Relaxed structures from a DFT study of CH2CC adsorbed on Cu(111)

They can include metastable forms and reference structures, such as a clean host or a free molecule. Learned potentials proposed many of the starting structures, and made any amorphous part.

A slab (C3Cu64H2), relaxed in rev-vdW-DF2 with the first 32 atoms held:
69
Lattice="10.2041 0 0 -5.102 8.837 0 0 0 25" pbc="T T F"
Cu 1.276 0.736 6
Cu 3.826 0.736 6
Cu 6.378 0.736 6
Cu 8.929 0.736 6
Cu 0 2.946 6
Cu 2.551 2.946 6
Cu 5.102 2.946 6
Cu 7.653 2.946 6
Cu -1.276 5.155 6
Cu 1.275 5.155 6
Cu 3.826 5.155 6
Cu 6.378 5.155 6
Cu -2.551 7.364 6
Cu 0 7.364 6
Cu 2.551 7.364 6
Cu 5.102 7.364 6
Cu 0 0 8.083
Cu 2.551 0 8.083
Cu 5.102 0 8.083
Cu 7.653 0 8.083
Cu -1.276 2.209 8.083
Cu 1.275 2.209 8.083
Cu 3.826 2.209 8.083
Cu 6.378 2.209 8.083
Cu -2.551 4.418 8.083
Cu 0 4.418 8.083
Cu 2.551 4.418 8.083
Cu 5.102 4.418 8.083
Cu -3.827 6.628 8.083
Cu -1.276 6.628 8.083
Cu 1.276 6.628 8.083
Cu 3.826 6.628 8.083
Cu 2.516 1.493 10.149
Cu 5.073 1.49 10.147
Cu 3.792 3.703 10.146
Cu 2.525 5.91 10.127
Cu -3.862 8.12 10.146
Cu -1.305 8.117 10.147
Cu 1.253 8.114 10.128
Cu 3.798 8.114 10.127
Cu -0.033 1.513 10.172
Cu 7.62 1.5 10.155
Cu -1.294 3.693 10.173
Cu 1.224 3.69 10.172
Cu 6.353 3.706 10.16
Cu -2.584 5.901 10.16
Cu -0.04 5.906 10.155
Cu 5.099 5.893 10.182
Cu 1.244 0.75 12.215
Cu 6.32 0.728 12.191
Cu 8.887 0.715 12.173
Cu 3.787 0.759 12.217
Cu 7.567 2.874 12.213
Cu 2.524 2.966 12.215
Cu 5.021 2.951 12.189
Cu 1.273 5.202 12.173
Cu 3.773 5.182 12.203
Cu -1.257 5.264 12.214
Cu -2.596 7.431 12.189
Cu -0.022 7.417 12.191
Cu 2.516 7.384 12.205
Cu 5.052 7.397 12.203
Cu 6.288 5.207 12.341
Cu 0.023 2.932 12.364
C 7.559 4.472 13.57
C -1.577 3.855 13.943
C -0.417 3.185 14.383
H -0.569 2.214 14.866
H 0.347 3.801 14.867

A slab (C3Cu64H2), relaxed in rev-vdW-DF2 with the first 32 atoms held:
69
Lattice="10.2041 0 0 -5.102 8.837 0 0 0 25" pbc="T T F"
Cu 1.276 0.736 6
Cu 3.826 0.736 6
Cu 6.378 0.736 6
Cu 8.929 0.736 6
Cu 0 2.946 6
Cu 2.551 2.946 6
Cu 5.102 2.946 6
Cu 7.653 2.946 6
Cu -1.276 5.155 6
Cu 1.275 5.155 6
Cu 3.826 5.155 6
Cu 6.378 5.155 6
Cu -2.551 7.364 6
Cu 0 7.364 6
Cu 2.551 7.364 6
Cu 5.102 7.364 6
Cu 0 0 8.083
Cu 2.551 0 8.083
Cu 5.102 0 8.083
Cu 7.653 0 8.083
Cu -1.276 2.209 8.083
Cu 1.275 2.209 8.083
Cu 3.826 2.209 8.083
Cu 6.378 2.209 8.083
Cu -2.551 4.418 8.083
Cu 0 4.418 8.083
Cu 2.551 4.418 8.083
Cu 5.102 4.418 8.083
Cu -3.827 6.628 8.083
Cu -1.276 6.628 8.083
Cu 1.276 6.628 8.083
Cu 3.826 6.628 8.083
Cu -0.03 1.498 10.136
Cu 2.52 1.499 10.14
Cu -1.302 3.695 10.134
Cu 3.794 3.695 10.134
Cu 6.349 3.699 10.147
Cu -2.578 5.91 10.143
Cu 5.075 5.91 10.142
Cu -3.857 8.129 10.128
Cu -1.297 8.113 10.146
Cu 3.792 8.117 10.148
Cu 5.093 1.475 10.176
Cu 7.607 1.481 10.175
Cu 1.243 3.729 10.174
Cu -0.013 5.904 10.18
Cu 2.505 5.907 10.173
Cu 1.247 8.117 10.164
Cu 1.235 0.763 12.203
Cu 3.744 0.785 12.195
Cu 8.931 0.789 12.197
Cu -0.049 2.962 12.201
Cu 2.521 2.964 12.207
Cu 5.068 2.973 12.2
Cu 7.608 2.975 12.198
Cu -1.351 5.151 12.175
Cu 3.828 5.155 12.173
Cu 6.341 5.174 12.216
Cu -2.62 7.386 12.187
Cu -0.137 7.396 12.216
Cu 2.607 7.404 12.206
Cu 5.096 7.384 12.19
Cu 6.341 0.795 12.355
Cu 1.236 5.109 12.372
C 1.232 8.162 13.586
C 1.262 6.937 13.98
C 1.274 5.597 14.402
H 0.368 5.226 14.892
H 2.201 5.231 14.854

A slab (C3Cu64H2), relaxed in rev-vdW-DF2 with the first 32 atoms held:
69
Lattice="10.2041 0 0 -5.102 8.837 0 0 0 25" pbc="T T F"
Cu 1.276 0.736 6
Cu 3.826 0.736 6
Cu 6.378 0.736 6
Cu 8.929 0.736 6
Cu 0 2.946 6
Cu 2.551 2.946 6
Cu 5.102 2.946 6
Cu 7.653 2.946 6
Cu -1.276 5.155 6
Cu 1.275 5.155 6
Cu 3.826 5.155 6
Cu 6.378 5.155 6
Cu -2.551 7.364 6
Cu 0 7.364 6
Cu 2.551 7.364 6
Cu 5.102 7.364 6
Cu 0 0 8.083
Cu 2.551 0 8.083
Cu 5.102 0 8.083
Cu 7.653 0 8.083
Cu -1.276 2.209 8.083
Cu 1.275 2.209 8.083
Cu 3.826 2.209 8.083
Cu 6.378 2.209 8.083
Cu -2.551 4.418 8.083
Cu 0 4.418 8.083
Cu 2.551 4.418 8.083
Cu 5.102 4.418 8.083
Cu -3.827 6.628 8.083
Cu -1.276 6.628 8.083
Cu 1.276 6.628 8.083
Cu 3.826 6.628 8.083
Cu -0.026 1.489 10.149
Cu 5.069 1.49 10.149
Cu 3.795 3.7 10.148
Cu 6.347 3.702 10.149
Cu -2.582 5.913 10.139
Cu -3.853 8.117 10.136
Cu -1.31 8.117 10.139
Cu 1.248 8.114 10.15
Cu 3.8 8.115 10.149
Cu 2.517 1.51 10.171
Cu 7.625 1.489 10.154
Cu -1.301 3.7 10.15
Cu 1.252 3.703 10.155
Cu -0.009 5.897 10.177
Cu 2.522 5.901 10.154
Cu 5.054 5.903 10.17
Cu 1.232 0.742 12.204
Cu 3.792 0.749 12.201
Cu 6.342 0.755 12.215
Cu 8.891 0.758 12.214
Cu -0.057 2.949 12.195
Cu 5.093 2.951 12.196
Cu 7.619 2.968 12.216
Cu -1.331 5.181 12.205
Cu 6.351 5.179 12.201
Cu -2.591 7.388 12.211
Cu -0.051 7.4 12.205
Cu 2.519 7.412 12.195
Cu 5.076 7.4 12.204
Cu 2.5 2.922 12.277
Cu 1.195 5.202 12.295
Cu 3.822 5.212 12.274
C 2.542 4.425 13.542
C 2.309 4.571 14.808
C 2.095 4.707 16.108
H 1.21 5.221 16.49
H 2.803 4.308 16.838
